Relaxed structures: Rh(001) on MgF2(101) (rutile structure)

The metal film is strained to fit the substrate, and the learned potential PET-MAD placed it. DFT then relaxed the substrate's upper half and the film's two nearest planes, with the rest of the film rigid.

The interface (48 F, 24 Mg and 40 Rh atoms), relaxed in r2SCAN+rVV10:
112
Lattice="-5.5163 0 0 0 -13.8128 0 0 0 27.7879" pbc="T T F"
F -4.519 -10.591 5.502
F -1.76 -10.127 5.5
F -4.519 -5.987 5.502
F -1.76 -5.523 5.5
F -4.519 -1.383 5.502
F -1.76 -0.919 5.5
Mg -0.538 -11.379 6.284
Mg -3.295 -9.343 6.286
Mg -0.538 -6.774 6.284
Mg -3.295 -4.739 6.286
Mg -0.538 -2.17 6.284
Mg -3.295 -0.135 6.286
F -4.936 -12.913 6.948
F -2.177 -12.411 6.948
F -4.936 -8.308 6.948
F -2.177 -7.807 6.948
F -4.936 -3.704 6.948
F -2.177 -3.202 6.948
F -0.666 -10.604 8.078
F -3.423 -10.115 8.079
F -0.666 -6 8.078
F -3.423 -5.511 8.079
F -0.666 -1.396 8.078
F -3.423 -0.907 8.079
Mg -5.024 -13.785 8.785
Mg -2.265 -11.539 8.786
Mg -5.024 -9.181 8.785
Mg -2.265 -6.935 8.786
Mg -5.024 -4.577 8.785
Mg -2.265 -2.331 8.786
F -1.098 -12.904 9.56
F -3.857 -12.419 9.56
F -1.098 -8.3 9.56
F -3.857 -7.815 9.56
F -1.098 -3.696 9.56
F -3.857 -3.21 9.56
F -2.308 -10.635 10.583
F -5.067 -10.091 10.576
F -2.303 -6.024 10.572
F -5.061 -5.487 10.572
F -2.309 -1.419 10.576
F -5.066 -0.875 10.582
Mg -3.919 -11.507 11.348
Mg -1.165 -9.217 11.343
Mg -3.911 -6.907 11.328
Mg -1.153 -4.603 11.328
Mg -3.923 -2.292 11.342
Mg -1.161 -0.003 11.348
F -2.794 -12.96 12.078
F -0.036 -12.362 12.078
F -2.78 -8.336 12.078
F -0.019 -7.78 12.06
F -2.777 -3.729 12.059
F -0.022 -3.173 12.078
F -3.973 -10.6 13.146
F -3.957 -6.037 13.124
F -1.199 -5.472 13.125
F -1.214 -0.909 13.145
F -1.212 -10.054 13.17
F -3.97 -1.456 13.169
Mg -0.086 -6.917 13.835
Mg -2.844 -4.592 13.836
Mg -0.086 -11.493 13.881
Mg -2.853 -9.16 13.908
Mg -0.095 -2.349 13.908
Mg -2.844 -0.016 13.881
F -4.423 -12.91 14.496
F -1.665 -12.413 14.495
F -1.706 -7.701 14.511
F -4.465 -3.809 14.51
F -4.43 -8.264 14.577
F -1.673 -3.242 14.577
Rh -4.425 -12.652 16.719
Rh -1.666 -12.665 16.719
Rh -4.421 -9.951 16.742
Rh -4.424 -7.082 16.737
Rh -1.655 -7.112 16.704
Rh -4.415 -4.391 16.705
Rh -1.669 -4.423 16.737
Rh -1.662 -1.553 16.742
Rh -1.674 -9.921 16.782
Rh -4.433 -1.584 16.782
Rh -3.053 -11.286 18.519
Rh -0.265 -11.294 18.532
Rh -3.034 -8.519 18.513
Rh -0.28 -8.514 18.502
Rh -0.277 -5.76 18.506
Rh -3.035 -5.745 18.506
Rh -3.038 -2.991 18.503
Rh -0.277 -2.986 18.513
Rh -3.023 -0.21 18.532
Rh -0.295 -0.219 18.519
Rh -4.416 -12.658 20.356
Rh -1.658 -12.658 20.356
Rh -4.416 -9.896 20.356
Rh -1.658 -9.896 20.356
Rh -4.416 -7.133 20.356
Rh -1.658 -7.133 20.356
Rh -4.416 -4.371 20.356
Rh -1.658 -4.371 20.356
Rh -4.416 -1.608 20.356
Rh -1.658 -1.608 20.356
Rh -3.037 -11.277 22.25
Rh -0.279 -11.277 22.25
Rh -3.037 -8.515 22.25
Rh -0.279 -8.515 22.25
Rh -3.037 -5.752 22.25
Rh -0.279 -5.752 22.25
Rh -3.037 -2.99 22.25
Rh -0.279 -2.99 22.25
Rh -3.037 -0.227 22.25
Rh -0.279 -0.227 22.25

The substrate's slab alone (48 F and 24 Mg atoms), relaxed in r2SCAN+rVV10:
72
Lattice="-5.5163 0 0 0 -13.8128 0 0 0 27.7879" pbc="T T F"
F -4.519 -10.591 5.502
F -1.76 -10.127 5.5
F -4.519 -5.987 5.502
F -1.76 -5.523 5.5
F -4.519 -1.383 5.502
F -1.76 -0.919 5.5
Mg -0.538 -11.379 6.284
Mg -3.295 -9.343 6.286
Mg -0.538 -6.774 6.284
Mg -3.295 -4.739 6.286
Mg -0.538 -2.17 6.284
Mg -3.295 -0.135 6.286
F -4.936 -12.913 6.948
F -2.177 -12.411 6.948
F -4.936 -8.308 6.948
F -2.177 -7.807 6.948
F -4.936 -3.704 6.948
F -2.177 -3.202 6.948
F -0.666 -10.604 8.078
F -3.423 -10.115 8.079
F -0.666 -6 8.078
F -3.423 -5.511 8.079
F -0.666 -1.396 8.078
F -3.423 -0.907 8.079
Mg -5.024 -13.785 8.785
Mg -2.265 -11.539 8.786
Mg -5.024 -9.181 8.785
Mg -2.265 -6.935 8.786
Mg -5.024 -4.577 8.785
Mg -2.265 -2.331 8.786
F -1.098 -12.904 9.56
F -3.857 -12.419 9.56
F -1.098 -8.3 9.56
F -3.857 -7.815 9.56
F -1.098 -3.696 9.56
F -3.857 -3.21 9.56
F -2.34 -10.602 10.561
F -5.098 -10.117 10.561
F -2.34 -5.998 10.561
F -5.098 -5.513 10.561
F -2.34 -1.394 10.561
F -5.098 -0.908 10.561
Mg -3.933 -11.483 11.335
Mg -1.173 -9.236 11.334
Mg -3.933 -6.878 11.335
Mg -1.173 -4.632 11.334
Mg -3.933 -2.274 11.335
Mg -1.173 -0.027 11.334
F -2.776 -12.906 12.041
F -0.017 -12.416 12.043
F -2.776 -8.302 12.041
F -0.017 -7.812 12.043
F -2.776 -3.698 12.041
F -0.017 -3.207 12.043
F -4.018 -10.613 13.174
F -1.258 -10.103 13.174
F -4.018 -6.009 13.174
F -1.258 -5.498 13.174
F -4.018 -1.405 13.174
F -1.258 -0.894 13.174
Mg -2.9 -13.678 13.835
Mg -0.142 -11.642 13.835
Mg -2.9 -9.074 13.835
Mg -0.142 -7.038 13.835
Mg -2.9 -4.47 13.835
Mg -0.142 -2.434 13.835
F -4.441 -12.898 14.618
F -1.684 -12.421 14.618
F -4.441 -8.294 14.618
F -1.684 -7.816 14.618
F -4.441 -3.69 14.618
F -1.684 -3.212 14.618

The strained film alone (40 Rh atoms), relaxed in r2SCAN+rVV10:
40
Lattice="-5.5163 0 0 0 -13.8128 0 0 0 27.7879" pbc="T T F"
Rh -4.358 -12.662 17.104
Rh -1.6 -12.662 17.104
Rh -4.358 -9.899 17.104
Rh -1.6 -9.899 17.104
Rh -4.358 -7.137 17.104
Rh -1.6 -7.137 17.104
Rh -4.358 -4.374 17.104
Rh -1.6 -4.374 17.104
Rh -4.358 -1.611 17.104
Rh -1.6 -1.611 17.104
Rh -2.984 -11.278 18.855
Rh -0.226 -11.278 18.855
Rh -2.984 -8.516 18.855
Rh -0.226 -8.516 18.855
Rh -2.984 -5.753 18.855
Rh -0.226 -5.753 18.855
Rh -2.984 -2.991 18.855
Rh -0.226 -2.991 18.855
Rh -2.984 -0.228 18.855
Rh -0.226 -0.228 18.855
Rh -4.363 -12.66 20.693
Rh -1.605 -12.66 20.693
Rh -4.363 -9.897 20.693
Rh -1.605 -9.897 20.693
Rh -4.363 -7.135 20.693
Rh -1.605 -7.135 20.693
Rh -4.363 -4.372 20.693
Rh -1.605 -4.372 20.693
Rh -4.363 -1.61 20.693
Rh -1.605 -1.61 20.693
Rh -2.984 -11.278 22.587
Rh -0.226 -11.278 22.587
Rh -2.984 -8.516 22.587
Rh -0.226 -8.516 22.587
Rh -2.984 -5.753 22.587
Rh -0.226 -5.753 22.587
Rh -2.984 -2.991 22.587
Rh -0.226 -2.991 22.587
Rh -2.984 -0.228 22.587
Rh -0.226 -0.228 22.587
